Relaxed crystal structures

MgRh2Sn2 (P-3m1), relaxed in r2SCAN:
{"group": "P-3m1", "cell": {"a": 4.463, "c": 5.382}, "sites": [["Mg", "1a", 0, 0, 0], ["Sn", "2d", "1/3", "2/3", 0.3347], ["Rh", "2d", "1/3", "2/3", 0.8318]]}

MgRh2Pb2 (P-3m1), relaxed in r2SCAN:
{"group": "P-3m1", "cell": {"a": 4.6, "c": 5.525}, "sites": [["Mg", "1a", 0, 0, 0], ["Pb", "2d", "1/3", "2/3", 0.3351], ["Rh", "2d", "1/3", "2/3", 0.8435]]}

MgRh2Ge2 (P-3m1), relaxed in r2SCAN:
{"group": "P-3m1", "cell": {"a": 4.303, "c": 5.005}, "sites": [["Mg", "1a", 0, 0, 0], ["Ge", "2d", "1/3", "2/3", 0.3333], ["Rh", "2d", "1/3", "2/3", 0.8209]]}

Rh2ZnGe2 (P-3m1), relaxed in r2SCAN:
{"group": "P-3m1", "cell": {"a": 4.22, "c": 5.026}, "sites": [["Zn", "1a", 0, 0, 0], ["Ge", "2d", "1/3", "2/3", 0.3412], ["Rh", "2d", "1/3", "2/3", 0.8311]]}

MgRhGa2 (Cmcm), relaxed in r2SCAN:
{"group": "Cmcm", "cell": {"a": 3.118, "b": 9.789, "c": 8.272}, "sites": [["Mg", "4c", 0, 0.0435, 0.25], ["Rh", "4c", 0, 0.7679, 0.25], ["Ga", "8f", 0, 0.3619, 0.0312]]}

MgRhSn2 (Pnma), relaxed in r2SCAN:
{"group": "Pnma", "cell": {"a": 14.755, "b": 8.225, "c": 5.372}, "sites": [["Mg", "4c", 0.1133, 0.25, 0.2325], ["Mg", "4c", 0.3615, 0.25, 0.5247], ["Rh", "4c", 0.1779, 0.25, 0.7287], ["Rh", "4c", 0.4295, 0.25, 0.0302], ["Sn", "8d", 0.034, 0.0459, 0.7527], ["Sn", "8d", 0.2138, 0.5467, 0.4983]]}

MgRhSn2 (P21/c), relaxed in r2SCAN:
{"group": "P2_1/c", "cell": {"a": 5.439, "b": 8.754, "c": 8.553, "beta": 126.41}, "sites": [["Mg", "4e", 0.1872, 0.0137, 0.312], ["Rh", "4e", 0.3182, 0.0678, 0.6847], ["Sn", "4e", 0.2104, 0.728, 0.0653], ["Sn", "4e", 0.3715, 0.1538, 0.0226]]}

MgRhSn2 (C2/m), relaxed in r2SCAN:
{"group": "C2/m", "cell": {"a": 7.973, "b": 4.633, "c": 10.27, "beta": 112.89}, "sites": [["Mg", "4i", 0.1961, 0, 0.2426], ["Rh", "4i", 0.4866, 0, 0.1509], ["Sn", "4i", 0.2062, 0, 0.8932], ["Sn", "4i", 0.3697, 0, 0.5721]]}
